Relaxed structures from a DFT study of a neutral Ge atom on C's site in H-covered diamond(111)

They can include metastable forms, forms that only their symmetry keeps from distorting, and reference structures, such as a clean host or a free molecule. Many lattices were held, and may come from another functional. Learned potentials proposed many of the starting structures, and made any amorphous part.

A slab (191 C, 1 Ge and 32 H atoms), relaxed in r2SCAN+rVV10 with the first 48 atoms held:
224
Lattice="10.0618 0 0 -5.0309 8.7138 0 0 0 25" pbc="T T F"
H 1.258 0.726 6
H 3.773 0.726 6
H 6.289 0.726 6
H 8.804 0.726 6
H 0 2.905 6
H 2.515 2.905 6
H 5.031 2.905 6
H 7.546 2.905 6
H -1.258 5.083 6
H 1.258 5.083 6
H 3.773 5.083 6
H 6.289 5.083 6
H -2.515 7.261 6
H 0 7.261 6
H 2.515 7.261 6
H 5.031 7.261 6
C 1.258 0.726 7.08
C 3.773 0.726 7.08
C 6.289 0.726 7.08
C 8.804 0.726 7.08
C 0 2.905 7.08
C 2.515 2.905 7.08
C 5.031 2.905 7.08
C 7.546 2.905 7.08
C -1.258 5.083 7.08
C 1.258 5.083 7.08
C 3.773 5.083 7.08
C 6.289 5.083 7.08
C -2.515 7.261 7.08
C 0 7.261 7.08
C 2.515 7.261 7.08
C 5.031 7.261 7.08
C 0 0 7.594
C 2.515 0 7.594
C 5.031 0 7.594
C 7.546 0 7.594
C -1.258 2.179 7.594
C 1.258 2.179 7.594
C 3.773 2.179 7.594
C 6.289 2.179 7.594
C -2.515 4.357 7.594
C 0 4.357 7.594
C 2.515 4.357 7.594
C 5.031 4.357 7.594
C -3.773 6.535 7.594
C -1.258 6.535 7.594
C 1.258 6.535 7.594
C 3.773 6.535 7.594
C 0 0 9.134
C 2.515 0.001 9.134
C 5.031 0 9.133
C 7.546 0 9.133
C -1.258 2.178 9.134
C 1.258 2.179 9.134
C 3.773 2.179 9.134
C 6.288 2.178 9.134
C -2.516 4.357 9.134
C 0 4.357 9.134
C 2.515 4.357 9.134
C 5.03 4.357 9.134
C -3.774 6.536 9.134
C -1.258 6.536 9.134
C 1.258 6.535 9.134
C 3.773 6.535 9.134
C 0 1.452 9.647
C 2.515 1.453 9.648
C 5.03 1.452 9.647
C 7.546 1.452 9.646
C -1.257 3.63 9.647
C 1.258 3.63 9.648
C 3.773 3.63 9.648
C 6.288 3.63 9.647
C -2.516 5.809 9.646
C 0.001 5.809 9.647
C 2.515 5.809 9.647
C 5.03 5.809 9.647
C -3.774 7.988 9.647
C -1.258 7.988 9.647
C 1.258 7.988 9.646
C 3.773 7.988 9.646
C 0 1.453 11.188
C 2.515 1.453 11.19
C 5.03 1.453 11.188
C 7.546 1.452 11.186
C -1.257 3.63 11.187
C 1.258 3.63 11.19
C 3.772 3.63 11.19
C 6.287 3.63 11.187
C -2.516 5.809 11.185
C 0.001 5.809 11.187
C 2.515 5.809 11.188
C 5.03 5.809 11.187
C -3.774 7.989 11.187
C -1.258 7.989 11.187
C 1.258 7.988 11.186
C 3.773 7.988 11.186
C 1.258 0.728 11.703
C 3.773 0.728 11.703
C 6.288 0.726 11.699
C 8.804 0.726 11.699
C 0.002 2.904 11.703
C 2.515 2.905 11.706
C 5.029 2.904 11.703
C 7.546 2.904 11.699
C -1.257 5.082 11.697
C 1.259 5.082 11.703
C 3.771 5.082 11.703
C 6.288 5.083 11.698
C -2.516 7.262 11.697
C 0 7.262 11.699
C 2.515 7.261 11.699
C 5.03 7.262 11.699
C 1.258 0.728 13.245
C 3.772 0.728 13.245
C 6.288 0.726 13.238
C 8.804 0.726 13.238
C 0.002 2.904 13.245
C 5.029 2.904 13.245
C 7.546 2.904 13.238
C -1.258 5.083 13.235
C 1.259 5.082 13.245
C 3.771 5.082 13.245
C 6.288 5.083 13.235
C -2.516 7.262 13.235
C 0 7.262 13.238
C 2.515 7.261 13.239
C 5.03 7.262 13.238
C 2.515 2.904 13.253
C -2.516 4.357 13.745
C -3.773 6.535 13.745
C -1.258 6.535 13.745
C -0.001 0.001 13.753
C 2.515 0 13.754
C 5.031 0.001 13.753
C 7.546 0 13.751
C -1.258 2.177 13.753
C 1.26 2.18 13.769
C 3.77 2.18 13.769
C 6.288 2.177 13.753
C 0 4.357 13.754
C 2.515 4.354 13.769
C 5.03 4.357 13.754
C 1.258 6.535 13.753
C 3.772 6.535 13.753
C 5.031 -0.001 15.292
C 7.546 0 15.291
C 10.06 -0.001 15.292
C 1.258 2.179 15.324
C 3.772 2.179 15.324
C 6.289 2.178 15.292
C 8.803 2.178 15.292
C -2.516 4.358 15.28
C -0.004 4.358 15.292
C 2.515 4.355 15.324
C 5.034 4.359 15.292
C -3.773 6.535 15.28
C -1.259 6.535 15.28
C 1.257 6.536 15.292
C 3.773 6.536 15.292
C -2.516 8.71 15.292
C 2.515 1.441 15.839
C -0.003 1.451 15.813
C 5.033 1.451 15.813
C 7.546 1.451 15.803
C -1.265 3.632 15.797
C 1.248 3.636 15.839
C 3.782 3.636 15.839
C 6.295 3.632 15.797
C -2.516 5.809 15.793
C -0.005 5.814 15.797
C 2.515 5.811 15.814
C 5.035 5.814 15.797
C -3.776 7.981 15.797
C -1.256 7.981 15.797
C 1.258 7.988 15.803
C 3.772 7.988 15.803
C 7.546 1.452 17.349
C -1.29 3.632 17.338
C 6.32 3.632 17.339
C -2.516 5.809 17.34
C -0.018 5.836 17.338
C 5.048 5.836 17.339
C -3.788 7.959 17.338
C -1.244 7.959 17.338
C 1.258 7.988 17.349
C 3.772 7.988 17.349
C 2.515 1.298 17.388
C -0.01 1.447 17.357
C 5.04 1.446 17.357
C 1.124 3.707 17.388
C 3.906 3.707 17.388
C 2.515 5.82 17.357
C 1.235 0.657 17.844
C 3.795 0.657 17.844
C 6.294 0.723 17.838
C 8.798 0.723 17.838
C -0.071 2.919 17.844
C 5.102 2.919 17.844
C 7.546 2.91 17.827
C -1.268 5.089 17.827
C 1.209 5.137 17.844
C 3.821 5.137 17.844
C 6.298 5.089 17.827
C -2.516 7.249 17.827
C -0.005 7.259 17.827
C 2.515 7.267 17.838
C 5.035 7.259 17.827
Ge 2.515 2.904 18.292
H 6.299 0.72 18.945
H 8.793 0.72 18.945
H 7.546 2.917 18.935
H -1.267 5.088 18.934
H 6.297 5.088 18.934
H -2.516 7.251 18.934
H -0.011 7.255 18.934
H 2.515 7.274 18.945
H 5.042 7.255 18.935
H 1.205 0.62 18.952
H 3.825 0.62 18.952
H -0.118 2.912 18.952
H 5.149 2.912 18.952
H 1.192 5.181 18.952
H 3.838 5.181 18.952
H 2.515 2.904 19.813

A slab (191 C, 1 Ge and 32 H atoms), relaxed in r2SCAN+rVV10 with the first 48 atoms held:
224
Lattice="10.0618 0 0 -5.0309 8.7138 0 0 0 25" pbc="T T F"
H 1.258 0.726 6
H 3.773 0.726 6
H 6.289 0.726 6
H 8.804 0.726 6
H 0 2.905 6
H 2.515 2.905 6
H 5.031 2.905 6
H 7.546 2.905 6
H -1.258 5.083 6
H 1.258 5.083 6
H 3.773 5.083 6
H 6.289 5.083 6
H -2.515 7.261 6
H 0 7.261 6
H 2.515 7.261 6
H 5.031 7.261 6
C 1.258 0.726 7.08
C 3.773 0.726 7.08
C 6.289 0.726 7.08
C 8.804 0.726 7.08
C 0 2.905 7.08
C 2.515 2.905 7.08
C 5.031 2.905 7.08
C 7.546 2.905 7.08
C -1.258 5.083 7.08
C 1.258 5.083 7.08
C 3.773 5.083 7.08
C 6.289 5.083 7.08
C -2.515 7.261 7.08
C 0 7.261 7.08
C 2.515 7.261 7.08
C 5.031 7.261 7.08
C 0 0 7.594
C 2.515 0 7.594
C 5.031 0 7.594
C 7.546 0 7.594
C -1.258 2.179 7.594
C 1.258 2.179 7.594
C 3.773 2.179 7.594
C 6.289 2.179 7.594
C -2.515 4.357 7.594
C 0 4.357 7.594
C 2.515 4.357 7.594
C 5.031 4.357 7.594
C -3.773 6.535 7.594
C -1.258 6.535 7.594
C 1.258 6.535 7.594
C 3.773 6.535 7.594
C 0 0 9.134
C 2.515 0 9.134
C 5.031 0 9.133
C 7.546 0 9.134
C -1.258 2.178 9.134
C 1.258 2.178 9.134
C 3.773 2.178 9.134
C 6.288 2.178 9.134
C -2.516 4.357 9.134
C 0 4.357 9.134
C 2.515 4.357 9.133
C 5.031 4.357 9.134
C -3.773 6.535 9.134
C -1.258 6.535 9.134
C 1.258 6.535 9.134
C 3.773 6.535 9.134
C 0 1.452 9.647
C 2.515 1.452 9.648
C 5.03 1.452 9.647
C 7.546 1.452 9.647
C -1.258 3.631 9.647
C 1.258 3.631 9.647
C 3.773 3.63 9.647
C 6.289 3.631 9.647
C -2.516 5.809 9.647
C 0 5.809 9.648
C 2.515 5.809 9.647
C 5.031 5.809 9.647
C -3.773 7.988 9.647
C -1.258 7.988 9.647
C 1.257 7.988 9.647
C 3.773 7.988 9.647
C 0 1.452 11.187
C 2.515 1.452 11.189
C 5.03 1.452 11.187
C 7.546 1.452 11.188
C -1.258 3.631 11.188
C 1.258 3.63 11.187
C 3.773 3.63 11.187
C 6.288 3.631 11.187
C -2.516 5.809 11.187
C 0 5.809 11.188
C 2.515 5.809 11.186
C 5.031 5.809 11.188
C -3.773 7.988 11.187
C -1.258 7.988 11.187
C 1.257 7.988 11.186
C 3.773 7.988 11.186
C 1.258 0.726 11.703
C 3.773 0.726 11.703
C 6.287 0.726 11.7
C 8.805 0.726 11.7
C 0 2.905 11.699
C 2.515 2.904 11.703
C 5.031 2.905 11.699
C 7.546 2.904 11.702
C -1.258 5.083 11.702
C 1.258 5.082 11.7
C 3.773 5.082 11.7
C 6.288 5.083 11.702
C -2.516 7.261 11.699
C -0.001 7.262 11.7
C 2.515 7.261 11.698
C 5.031 7.262 11.7
C 1.257 0.726 13.246
C 3.773 0.726 13.246
C 6.287 0.726 13.241
C 8.805 0.726 13.241
C -0.001 2.905 13.239
C 2.515 2.904 13.246
C 5.031 2.905 13.239
C 7.546 2.904 13.244
C -1.258 5.083 13.244
C 1.258 5.082 13.241
C 3.772 5.082 13.241
C 6.288 5.083 13.244
C -2.516 7.261 13.239
C -0.001 7.262 13.241
C 2.515 7.261 13.236
C 5.031 7.262 13.241
C 7.546 -0.001 13.75
C 1.258 6.535 13.75
C 3.772 6.535 13.75
C 0.001 0 13.758
C 5.029 0 13.758
C -1.255 2.178 13.755
C 1.252 2.181 13.758
C 3.778 2.181 13.758
C 6.285 2.178 13.755
C -2.516 4.357 13.756
C 0.001 4.354 13.755
C 2.515 4.355 13.758
C 5.029 4.354 13.755
C -3.772 6.538 13.755
C -1.259 6.538 13.755
C -2.516 8.707 13.758
C 5.031 -0.001 15.303
C 7.546 -0.001 15.286
C 10.061 -0.001 15.303
C -1.255 2.177 15.296
C 1.256 2.179 15.305
C 3.774 2.179 15.305
C 6.285 2.177 15.296
C -2.516 4.357 15.297
C 0.002 4.354 15.296
C 2.515 4.357 15.303
C 5.028 4.354 15.296
C -3.773 6.538 15.296
C -1.259 6.538 15.296
C 1.257 6.535 15.286
C 3.772 6.535 15.286
C -2.516 8.713 15.305
C -0.001 1.445 15.827
C 5.031 1.445 15.827
C 2.515 1.452 15.77
C 7.546 1.454 15.793
C -1.256 3.629 15.808
C 1.263 3.634 15.827
C 3.767 3.634 15.827
C 6.286 3.629 15.808
C -2.516 5.811 15.808
C -0.002 5.808 15.793
C 2.515 5.812 15.801
C 5.032 5.808 15.793
C -3.78 7.99 15.827
C -1.252 7.99 15.827
C 1.26 7.986 15.801
C 3.77 7.986 15.801
C 7.546 1.453 17.326
C -0.002 5.808 17.326
C 2.515 5.822 17.345
C 5.032 5.808 17.326
C 1.269 7.981 17.345
C 3.761 7.981 17.345
C -0.061 1.436 17.39
C 5.091 1.436 17.39
C -1.261 3.632 17.356
C 6.291 3.632 17.356
C 1.241 3.691 17.39
C 3.789 3.691 17.39
C -2.516 5.806 17.356
C -3.818 7.943 17.39
C -1.214 7.943 17.39
Ge 2.515 1.452 17.695
C 6.341 0.731 17.827
C 8.751 0.731 17.827
C 7.546 2.903 17.833
C -1.257 5.083 17.833
C 1.227 5.126 17.827
C 3.803 5.126 17.827
C 6.287 5.083 17.833
C 0.022 7.213 17.827
C 5.008 7.213 17.827
C 2.515 7.261 17.83
C -0.013 2.911 17.865
C 5.043 2.911 17.865
C -2.516 7.247 17.865
C 0.996 0.575 18.047
C 4.034 0.575 18.047
C 2.515 3.206 18.047
H 6.373 0.733 18.932
H 8.719 0.733 18.932
H 7.546 2.886 18.94
H -1.242 5.092 18.94
H 6.272 5.092 18.94
H 1.209 5.152 18.932
H 3.821 5.152 18.932
H 0.036 7.184 18.932
H 4.994 7.184 18.932
H 2.515 7.261 18.937
H -0.029 2.921 18.972
H 5.059 2.921 18.972
H -2.516 7.228 18.972
H 0.763 0.441 19.11
H 4.267 0.441 19.11
H 2.515 3.475 19.11

A slab (191 C, 1 Ge and 32 H atoms), relaxed in r2SCAN+rVV10 with the first 48 atoms held:
224
Lattice="10.0618 0 0 -5.0309 8.7138 0 0 0 25" pbc="T T F"
H 1.258 0.726 6
H 3.773 0.726 6
H 6.289 0.726 6
H 8.804 0.726 6
H 0 2.905 6
H 2.515 2.905 6
H 5.031 2.905 6
H 7.546 2.905 6
H -1.258 5.083 6
H 1.258 5.083 6
H 3.773 5.083 6
H 6.289 5.083 6
H -2.515 7.261 6
H 0 7.261 6
H 2.515 7.261 6
H 5.031 7.261 6
C 1.258 0.726 7.08
C 3.773 0.726 7.08
C 6.289 0.726 7.08
C 8.804 0.726 7.08
C 0 2.905 7.08
C 2.515 2.905 7.08
C 5.031 2.905 7.08
C 7.546 2.905 7.08
C -1.258 5.083 7.08
C 1.258 5.083 7.08
C 3.773 5.083 7.08
C 6.289 5.083 7.08
C -2.515 7.261 7.08
C 0 7.261 7.08
C 2.515 7.261 7.08
C 5.031 7.261 7.08
C 0 0 7.594
C 2.515 0 7.594
C 5.031 0 7.594
C 7.546 0 7.594
C -1.258 2.179 7.594
C 1.258 2.179 7.594
C 3.773 2.179 7.594
C 6.289 2.179 7.594
C -2.515 4.357 7.594
C 0 4.357 7.594
C 2.515 4.357 7.594
C 5.031 4.357 7.594
C -3.773 6.535 7.594
C -1.258 6.535 7.594
C 1.258 6.535 7.594
C 3.773 6.535 7.594
C 0 0 9.134
C 2.515 0 9.135
C 5.031 0 9.134
C 7.546 0 9.134
C -1.258 2.178 9.134
C 1.258 2.178 9.135
C 3.773 2.178 9.135
C 6.289 2.178 9.134
C -2.516 4.357 9.13
C 0 4.357 9.134
C 2.515 4.357 9.134
C 5.031 4.357 9.134
C -3.774 6.535 9.134
C -1.258 6.535 9.133
C 1.258 6.535 9.134
C 3.773 6.536 9.134
C 0 1.452 9.648
C 5.031 1.452 9.648
C 7.546 1.452 9.647
C -1.259 3.632 9.644
C 1.258 3.631 9.648
C 3.773 3.631 9.648
C 6.29 3.632 9.643
C -2.516 5.807 9.643
C 0 5.809 9.648
C 2.515 5.809 9.648
C 5.03 5.809 9.647
C -3.774 7.988 9.647
C -1.257 7.988 9.648
C 1.258 7.988 9.648
C 3.773 7.988 9.648
C 2.515 1.452 9.65
C -0.002 1.452 11.188
C 2.515 1.452 11.194
C 5.032 1.452 11.188
C 7.546 1.452 11.188
C -1.261 3.632 11.181
C 1.257 3.632 11.188
C 3.774 3.632 11.188
C 6.291 3.632 11.181
C -2.516 5.806 11.181
C 0 5.809 11.188
C 2.515 5.81 11.189
C 5.031 5.809 11.188
C -3.774 7.986 11.188
C -1.258 7.986 11.188
C 1.258 7.987 11.189
C 3.773 7.987 11.189
C 1.257 0.725 11.706
C 3.774 0.726 11.706
C 6.289 0.726 11.703
C 8.803 0.726 11.703
C -0.008 2.909 11.692
C 2.515 2.905 11.706
C 5.039 2.909 11.692
C 7.546 2.906 11.699
C -1.259 5.082 11.699
C 1.258 5.083 11.703
C 3.773 5.084 11.703
C 6.289 5.083 11.698
C -2.516 7.252 11.692
C 0 7.261 11.703
C 2.515 7.262 11.703
C 5.03 7.261 11.703
C 6.29 0.726 13.245
C 8.802 0.726 13.245
C -0.013 2.912 13.223
C 5.044 2.912 13.223
C 7.546 2.905 13.242
C -1.258 5.083 13.242
C 1.257 5.085 13.245
C 3.773 5.084 13.245
C 6.289 5.083 13.242
C -2.516 7.246 13.223
C 0 7.26 13.245
C 2.515 7.261 13.245
C 5.03 7.26 13.245
C 1.253 0.723 13.251
C 3.777 0.723 13.251
C 2.515 2.91 13.251
C 1.228 2.195 13.744
C 3.803 2.195 13.744
C -2.516 8.679 13.744
C 6.294 2.179 13.756
C 8.798 2.179 13.756
C -2.516 4.357 13.759
C -0.004 4.361 13.756
C 2.515 4.359 13.762
C 5.034 4.361 13.756
C -1.256 6.53 13.756
C 1.258 6.535 13.759
C 3.772 6.536 13.759
C 6.286 6.53 13.756
C 0.002 8.712 13.762
C 2.515 8.713 13.759
C 5.029 8.712 13.762
C 7.546 0 15.302
C 6.315 2.176 15.309
C 8.777 2.176 15.309
C 1.094 2.273 15.257
C 3.936 2.273 15.257
C -2.516 4.356 15.306
C -0.012 4.381 15.309
C 2.515 4.361 15.306
C 5.042 4.381 15.309
C -1.243 6.513 15.309
C 1.257 6.535 15.302
C 3.773 6.535 15.302
C 6.273 6.513 15.309
C -2.516 8.524 15.257
C 0.003 8.711 15.306
C 5.027 8.711 15.306
C -0.048 1.464 15.822
C 5.078 1.464 15.822
C 7.546 1.455 15.814
C -1.265 3.634 15.82
C 6.294 3.634 15.82
C 1.223 3.665 15.822
C 3.807 3.665 15.822
C -2.516 5.801 15.82
C -0.003 5.807 15.814
C 2.515 5.811 15.816
C 5.033 5.807 15.814
C -3.787 7.94 15.822
C -1.245 7.94 15.822
C 1.259 7.986 15.816
C 3.771 7.986 15.816
Ge 2.515 1.452 15.949
C -0.012 1.455 17.395
C 5.041 1.455 17.395
C 7.546 1.453 17.361
C -1.262 3.633 17.368
C 1.249 3.638 17.395
C 3.781 3.638 17.395
C 6.292 3.632 17.368
C -2.516 5.804 17.368
C -0.002 5.808 17.362
C 2.515 5.81 17.365
C 5.031 5.808 17.362
C -3.776 7.976 17.395
C -1.256 7.976 17.395
C 1.258 7.986 17.365
C 3.771 7.986 17.365
C 2.515 1.452 17.778
C 6.3 0.726 17.857
C 8.791 0.726 17.857
C -0.011 2.91 17.872
C 5.041 2.91 17.871
C 7.546 2.905 17.853
C -1.259 5.082 17.853
C 1.251 5.093 17.857
C 3.779 5.093 17.857
C 6.289 5.082 17.853
C -2.516 7.249 17.872
C 0.005 7.25 17.857
C 2.515 7.261 17.85
C 5.025 7.25 17.857
C 1.205 0.696 18
C 3.825 0.696 18
C 2.515 2.964 18
H 6.319 0.72 18.963
H 8.772 0.721 18.963
H -0.026 2.919 18.979
H 5.056 2.919 18.978
H 7.546 2.901 18.96
H -1.256 5.084 18.96
H 1.246 5.112 18.963
H 3.784 5.112 18.963
H 6.285 5.084 18.96
H -2.516 7.232 18.979
H 0.02 7.237 18.963
H 5.011 7.236 18.963
H 2.515 7.261 18.956
H 0.991 0.572 19.082
H 4.039 0.572 19.082
H 2.515 3.212 19.082

A slab (191 C, 1 Ge and 32 H atoms), relaxed in r2SCAN+rVV10 with the first 48 atoms held:
224
Lattice="10.0618 0 0 -5.0309 8.7138 0 0 0 25" pbc="T T F"
H 1.258 0.726 6
H 3.773 0.726 6
H 6.289 0.726 6
H 8.804 0.726 6
H 0 2.905 6
H 2.515 2.905 6
H 5.031 2.905 6
H 7.546 2.905 6
H -1.258 5.083 6
H 1.258 5.083 6
H 3.773 5.083 6
H 6.289 5.083 6
H -2.515 7.261 6
H 0 7.261 6
H 2.515 7.261 6
H 5.031 7.261 6
C 1.258 0.726 7.08
C 3.773 0.726 7.08
C 6.289 0.726 7.08
C 8.804 0.726 7.08
C 0 2.905 7.08
C 2.515 2.905 7.08
C 5.031 2.905 7.08
C 7.546 2.905 7.08
C -1.258 5.083 7.08
C 1.258 5.083 7.08
C 3.773 5.083 7.08
C 6.289 5.083 7.08
C -2.515 7.261 7.08
C 0 7.261 7.08
C 2.515 7.261 7.08
C 5.031 7.261 7.08
C 0 0 7.594
C 2.515 0 7.594
C 5.031 0 7.594
C 7.546 0 7.594
C -1.258 2.179 7.594
C 1.258 2.179 7.594
C 3.773 2.179 7.594
C 6.289 2.179 7.594
C -2.515 4.357 7.594
C 0 4.357 7.594
C 2.515 4.357 7.594
C 5.031 4.357 7.594
C -3.773 6.535 7.594
C -1.258 6.535 7.594
C 1.258 6.535 7.594
C 3.773 6.535 7.594
C 5.031 0 9.136
C 7.546 0 9.136
C 1.258 2.178 9.134
C 3.775 2.179 9.133
C 6.289 2.178 9.136
C 8.802 2.179 9.133
C -0.001 4.359 9.133
C 2.517 4.358 9.133
C 5.033 4.358 9.132
C 7.545 4.358 9.132
C -1.258 6.535 9.136
C 1.258 6.536 9.136
C 3.773 6.536 9.136
C 6.289 6.533 9.132
C -2.515 8.712 9.133
C 5.03 8.712 9.133
C -0.002 1.451 9.644
C 2.518 1.451 9.644
C 5.032 1.452 9.65
C 7.546 1.452 9.65
C -1.263 3.634 9.642
C 1.258 3.633 9.644
C 3.779 3.634 9.642
C 6.289 3.631 9.649
C -2.516 5.809 9.649
C 0 5.81 9.65
C 2.516 5.81 9.65
C 5.031 5.809 9.649
C -3.773 7.981 9.641
C -1.257 7.987 9.65
C 3.773 7.987 9.65
C 1.258 7.988 9.651
C -0.005 1.449 11.181
C 2.52 1.45 11.181
C 5.032 1.452 11.193
C 7.545 1.452 11.193
C -1.267 3.636 11.176
C 1.258 3.636 11.181
C 3.782 3.636 11.176
C 6.288 3.631 11.193
C -2.516 5.809 11.193
C -0.001 5.81 11.193
C 2.516 5.81 11.193
C 5.031 5.809 11.193
C -3.773 7.978 11.176
C -1.257 7.987 11.192
C 1.257 7.988 11.194
C 3.772 7.987 11.193
C 1.258 0.703 11.676
C 3.775 0.725 11.705
C 6.288 0.726 11.708
C 8.802 0.725 11.705
C -0.02 2.916 11.676
C 2.535 2.916 11.676
C 5.032 2.905 11.705
C 7.545 2.905 11.705
C -1.259 5.084 11.705
C 1.258 5.085 11.705
C 3.774 5.084 11.705
C 6.288 5.083 11.71
C -2.516 7.26 11.705
C 0 7.261 11.708
C 2.515 7.262 11.708
C 5.03 7.26 11.705
C 1.257 0.709 13.2
C -0.015 2.913 13.2
C 2.53 2.913 13.2
C 3.776 0.724 13.252
C 6.288 0.725 13.253
C 8.801 0.724 13.252
C 5.031 2.903 13.253
C 7.546 2.903 13.253
C -1.257 5.084 13.253
C 1.257 5.087 13.252
C 3.772 5.084 13.253
C 6.288 5.083 13.256
C -2.515 7.261 13.253
C 0 7.262 13.253
C 2.515 7.262 13.253
C 5.029 7.261 13.253
C 1.257 2.178 13.552
C 2.521 -0.001 13.767
C 10.055 -0.001 13.767
C 3.776 2.173 13.766
C 6.288 2.177 13.769
C 8.8 2.173 13.767
C -2.514 4.356 13.771
C 0.002 4.362 13.767
C 2.512 4.363 13.767
C 5.029 4.356 13.771
C -3.773 6.537 13.771
C -1.257 6.536 13.769
C 1.257 6.538 13.769
C 3.772 6.536 13.769
C 0.002 8.712 13.769
C 2.513 8.712 13.769
Ge 1.258 2.178 15.328
C 3.822 2.163 15.334
C 6.288 2.175 15.32
C 8.755 2.163 15.334
C -0.012 4.407 15.334
C 2.527 4.407 15.334
C 5.031 4.357 15.318
C 7.545 4.357 15.318
C -3.774 6.534 15.318
C -1.255 6.537 15.32
C 1.257 6.543 15.316
C 3.77 6.537 15.32
C -2.478 8.679 15.334
C 0.006 8.71 15.316
C 2.508 8.71 15.316
C 4.993 8.679 15.334
C 5.059 1.453 15.833
C 7.517 1.453 15.833
C -1.262 3.633 15.841
C 3.777 3.633 15.841
C 6.288 3.63 15.83
C -2.516 5.809 15.83
C -0.016 5.833 15.833
C 2.53 5.833 15.833
C 5.03 5.809 15.83
C -3.774 7.982 15.841
C -1.245 7.962 15.833
C 1.257 7.987 15.83
C 3.759 7.962 15.833
C -0.182 1.347 15.928
C 2.697 1.347 15.928
C 1.257 3.84 15.928
C 5.04 1.45 17.395
C 7.536 1.45 17.395
C -1.263 3.634 17.391
C 3.778 3.634 17.391
C 6.288 3.632 17.379
C -2.517 5.808 17.379
C -0.003 5.819 17.395
C 2.518 5.819 17.395
C 5.031 5.808 17.379
C -3.773 7.981 17.391
C -1.251 7.98 17.395
C 1.257 7.987 17.384
C 3.766 7.98 17.395
C -0.043 1.427 17.452
C 2.558 1.427 17.452
C 1.257 3.68 17.452
C 1.257 0.711 17.899
C 3.804 0.708 17.93
C 6.288 0.725 17.877
C 8.773 0.708 17.93
C -0.013 2.912 17.899
C 2.528 2.912 17.899
C 5.036 2.906 17.873
C 7.54 2.906 17.874
C -1.263 5.087 17.874
C 1.258 5.119 17.93
C 3.777 5.087 17.874
C 6.288 5.083 17.865
C -2.514 7.255 17.874
C 0 7.262 17.877
C 2.514 7.262 17.877
C 5.029 7.255 17.873
H 1.257 0.688 19.005
H 3.867 0.672 19.034
H 6.289 0.718 18.984
H 8.711 0.672 19.034
H -0.033 2.923 19.004
H 2.548 2.923 19.005
H 5.042 2.912 18.98
H 7.534 2.912 18.98
H -1.271 5.089 18.98
H 3.786 5.089 18.98
H 6.288 5.083 18.971
H 1.258 5.191 19.034
H -2.517 7.247 18.98
H 5.032 7.247 18.98
H 0.007 7.265 18.984
H 2.508 7.265 18.983
